Relaxed structures from a DFT study of gaseous In(SH); name: (sulfanyl)indium

They can include metastable forms and fragments. An ion may have rearranged or come apart. Learned potentials proposed many of the starting structures.

The neutral form of In(SH) (1 H, 1 In and 1 S atoms, singlet), relaxed in ωB97X-D3(BJ):
3
pbc="F F F"
In 0.523 -1.099 1.196
S -0.819 0.269 -0.351
H 0.295 0.831 -0.845

The cation of In(SH) (1 H, 1 In and 1 S atoms, charge +1, doublet), relaxed in ωB97X-D3(BJ):
3
pbc="F F F"
In 0.518 -1.096 1.174
S -0.815 0.262 -0.335
H 0.297 0.833 -0.839

The anion of In(SH) (1 H, 1 In and 1 S atoms, charge -1, doublet), relaxed in ωB97X-D3(BJ):
3
pbc="F F F"
In 0.641 -1.135 1.264
S -0.825 0.251 -0.327
H 0.185 0.884 -0.936
